Relaxed structures from a DFT study of these cases:
- the sublimation Zn2(S2CNEt2)4(s) → Zn2(S2CNEt2)4(g); molecular crystal, 2 formula units per primitive cell
- the sublimation 1/2 Zn2(S2CNEt2)4(s) → ZnC10H20N2S4(g); molecular crystal, 2 formula units per primitive cell
- gaseous Zn2(S2CNEt2)4 in the saturated vapor over solid Zn2(S2CNEt2)4; molecular crystal, 2 formula units per primitive cell
- gaseous ZnC10H20N2S4 in the saturated vapor over solid Zn2(S2CNEt2)4; molecular crystal, 2 formula units per primitive cell
- gaseous ZnC10H20N2S4, the monomer of Zn2(S2CNEt2)4; 2 formula units per primitive cell

They can include metastable forms, forms that only their symmetry keeps from distorting, and reference structures, such as a clean host or a free molecule. Many lattices were held, and may come from another functional.

The crystal (ZnC10H20N2S4), relaxed in rev-vdW-DF2 with the lattice free:
{"group": "P2_1/c", "cell": {"a": 9.53, "b": 10.66, "c": 16.353, "beta": 111.4}, "sites": [["C", "4e", 0.0115, 0.6508, 0.0773], ["C", "4e", 0.0324, 0.6159, 0.7129], ["C", "4e", 0.1369, 0.5037, 0.7464], ["C", "4e", 0.1409, 0.7328, 0.1354], ["C", "4e", 0.1792, 0.7033, 0.2917], ["C", "4e", 0.2809, 0.2292, 0.659], ["C", "4e", 0.3546, 0.1726, 0.0445], ["C", "4e", 0.362, 0.0128, 0.5451], ["C", "4e", 0.3821, 0.2316, 0.2515], ["C", "4e", 0.4552, 0.1185, 0.6022], ["H", "4e", 0.009, 0.5602, 0.1093], ["H", "4e", 0.0242, 0.6328, 0.0139], ["H", "4e", 0.0397, 0.1299, 0.7485], ["H", "4e", 0.0418, 0.1024, 0.8562], ["H", "4e", 0.0708, 0.0832, 0.2375], ["H", "4e", 0.0975, 0.1982, 0.4364], ["H", "4e", 0.1474, 0.6795, 0.6012], ["H", "4e", 0.1817, 0.2096, 0.1329], ["H", "4e", 0.2057, 0.515, 0.8165], ["H", "4e", 0.2117, 0.0056, 0.209], ["H", "4e", 0.2399, 0.1325, 0.6597], ["H", "4e", 0.2498, 0.6843, 0.1528], ["H", "4e", 0.2623, 0.5083, 0.0616], ["H", "4e", 0.3169, 0.2315, 0.2948], ["H", "4e", 0.3226, 0.0383, 0.475], ["H", "4e", 0.4289, 0.1372, 0.2511], ["H", "4e", 0.4299, 0.5735, 0.0549], ["H", "4e", 0.4503, 0.6452, 0.9174], ["H", "4e", 0.4769, 0.2026, 0.7798], ["H", "4e", 0.4981, 0.5895, 0.8282], ["N", "4e", 0.1198, 0.7313, 0.717], ["N", "4e", 0.3627, 0.231, 0.5981], ["S", "4e", 0.1491, 0.7475, 0.3856], ["S", "4e", 0.2449, 0.043, 0.0434], ["S", "4e", 0.2875, 0.5703, 0.297], ["S", "4e", 0.4464, 0.1768, 0.9698], ["Zn", "4e", 0.3236, 0.5734, 0.4471]]}

A free molecule (20 C, 40 H, 4 N, 8 S and 2 Zn atoms), relaxed in rev-vdW-DF2:
74
pbc="F F F"
H 5.564 -4.364 -2.456
H 5.003 -4.032 -0.789
H 5.733 -5.609 -1.193
H 0.781 -4.787 -4.258
H 1.976 -6.11 -4.371
H 1.846 -4.912 -5.684
H -5.564 4.364 2.456
H -5.003 4.032 0.789
H -5.733 5.609 1.193
H -0.781 4.787 4.258
H -1.976 6.11 4.371
H -1.846 4.912 5.684
H 2.283 0.529 -3.768
H 3.667 -0.591 -3.775
H 3.802 0.993 -4.588
H 5.925 0.494 -0.204
H 4.782 0.193 1.138
H 5.845 -1.115 0.559
H -2.283 -0.529 3.768
H -3.667 0.591 3.775
H -3.802 -0.993 4.588
H -5.925 -0.494 0.204
H -4.782 -0.193 -1.138
H -5.845 1.115 -0.559
H 3.225 -5.774 -1.003
H 3.766 -6.156 -2.656
H 2.623 -3.096 -4.129
H 3.842 -4.388 -4.251
H -3.225 5.774 1.003
H -3.766 6.156 2.656
H -2.623 3.096 4.129
H -3.842 4.388 4.251
H 4.989 1.055 -2.372
H 3.604 2.171 -2.382
H 4.614 -1.174 -1.626
H 3.495 -1.423 -0.269
H -4.989 -1.055 2.372
H -3.604 -2.171 2.382
H -4.614 1.174 1.626
H -3.495 1.423 0.269
S 0.996 -2.353 -2.325
S 2.034 -3.768 0.061
S -0.996 2.353 2.325
S -2.034 3.768 -0.061
S 1.663 0.048 0.811
S -1.326 -2.144 1.288
S 1.326 2.144 -1.288
S -1.663 -0.048 -0.811
C 2.028 -3.566 -1.645
C -2.028 3.566 1.645
C 2.226 0.827 -0.642
C -2.226 -0.827 0.642
N 2.812 -4.318 -2.445
N -2.812 4.318 2.445
N 3.366 0.438 -1.231
N -3.366 -0.438 1.231
C 5.083 -4.804 -1.568
C 1.795 -5.047 -4.593
C -5.083 4.804 1.568
C -1.795 5.047 4.593
C 3.379 0.47 -3.717
C 5.245 -0.248 0.244
C -3.379 -0.47 3.717
C -5.245 0.248 -0.244
C 3.698 -5.355 -1.902
C 2.823 -4.153 -3.903
C -3.698 5.355 1.902
C -2.823 4.153 3.903
C 3.89 1.111 -2.429
C 4.167 -0.694 -0.739
C -3.89 -1.111 2.429
C -4.167 0.694 0.739
Zn 0.511 -1.816 -0.099
Zn -0.511 1.816 0.099

A free molecule (20 C, 40 H, 4 N, 8 S and 2 Zn atoms), relaxed in rev-vdW-DF2:
74
pbc="F F F"
H 2.631 -5.77 -3.971
H 1.87 -4.244 -4.514
H 3.081 -5.057 -5.54
H 5.49 -3.394 -0.438
H 6.201 -4.359 -1.762
H 5.798 -5.136 -0.211
H -2.631 5.77 3.971
H -1.87 4.244 4.514
H -3.081 5.057 5.54
H -5.49 3.394 0.438
H -6.201 4.359 1.762
H -5.798 5.136 0.211
H 0.273 -4.188 1.391
H 0.733 -5.224 0.018
H -0.313 -5.875 1.31
H -2.449 -4.576 -2.901
H -2.344 -2.83 -3.273
H -1.383 -4.004 -4.21
H -0.273 4.188 -1.391
H -0.733 5.224 -0.018
H 0.313 5.875 -1.31
H 2.449 4.576 2.901
H 2.344 2.83 3.273
H 1.383 4.004 4.21
H 4.063 -3.056 -4.361
H 4.867 -4.559 -3.847
H 3.355 -4.692 -0.602
H 4.034 -5.679 -1.919
H -4.063 3.056 4.361
H -4.867 4.559 3.847
H -3.355 4.692 0.602
H -4.034 5.679 1.919
H -1.694 -5.307 -0.713
H -2.141 -4.281 0.668
H 0.002 -4.518 -2.183
H 0.049 -2.781 -2.55
H 1.694 5.307 0.713
H 2.141 4.281 -0.668
H -0.002 4.518 2.183
H -0.049 2.781 2.55
S 2.573 -2.284 -0.408
S 2.388 -1.464 -3.248
S -2.573 2.284 0.408
S -2.388 1.464 3.248
S -0.973 -0.7 -1.405
S 1.755 1.849 -1.238
S -1.755 -1.849 1.238
S 0.973 0.7 1.405
C 2.928 -2.595 -2.074
C -2.928 2.595 2.074
C -1.234 -2.087 -0.384
C 1.234 2.087 0.384
N 3.602 -3.709 -2.43
N -3.602 3.709 2.43
N -1.071 -3.33 -0.862
N 1.071 3.33 0.862
C 2.806 -4.821 -4.501
C 5.475 -4.373 -0.935
C -2.806 4.821 4.501
C -5.475 4.373 0.935
C -0.083 -4.978 0.715
C -1.769 -3.766 -3.207
C 0.083 4.978 -0.715
C 1.769 3.766 3.207
C 3.913 -4.008 -3.832
C 4.068 -4.686 -1.439
C -3.913 4.008 3.832
C -4.068 4.686 1.439
C -1.33 -4.518 -0.035
C -0.608 -3.601 -2.232
C 1.33 4.518 0.035
C 0.608 3.601 2.232
Zn 1.379 -0.444 -1.227
Zn -1.379 0.444 1.227

A free molecule (10 C, 20 H, 2 N, 4 S and 1 Zn atoms), relaxed in rev-vdW-DF2:
37
pbc="F F F"
H 0.642 2.718 4.199
H -0.363 4.167 4.483
H -0.174 2.948 5.768
H -4.374 2.898 3.174
H -4.136 2.494 1.45
H -4.586 4.152 1.928
H 2.348 -1.92 -5.329
H 2.521 -0.439 -4.345
H 3.968 -1.28 -4.96
H 0.973 -4.773 -1.303
H 2.389 -5.145 -2.328
H 0.792 -5.821 -2.735
H -2.412 2.673 4.658
H -1.387 1.25 4.362
H -2.36 4.444 3.056
H -2.142 4.014 1.344
H 3.621 -1.755 -2.514
H 3.473 -3.244 -3.474
H -0.091 -3.509 -3.192
H 1.298 -3.872 -4.239
S -1.373 1.908 0.123
S -0.14 0.349 2.324
S -0.444 -1.996 -1.165
S 1.958 -0.261 -1.281
C -1.124 1.677 1.818
C 1.124 -1.677 -1.818
N -1.681 2.508 2.718
N 1.681 -2.508 -2.718
Zn 0 0 0
C -0.273 3.088 4.681
C -3.991 3.272 2.212
C 2.955 -1.426 -4.556
C 1.309 -4.935 -2.337
C -1.49 2.326 4.162
C -2.514 3.647 2.311
C 3.015 -2.261 -3.279
C 0.989 -3.712 -3.194
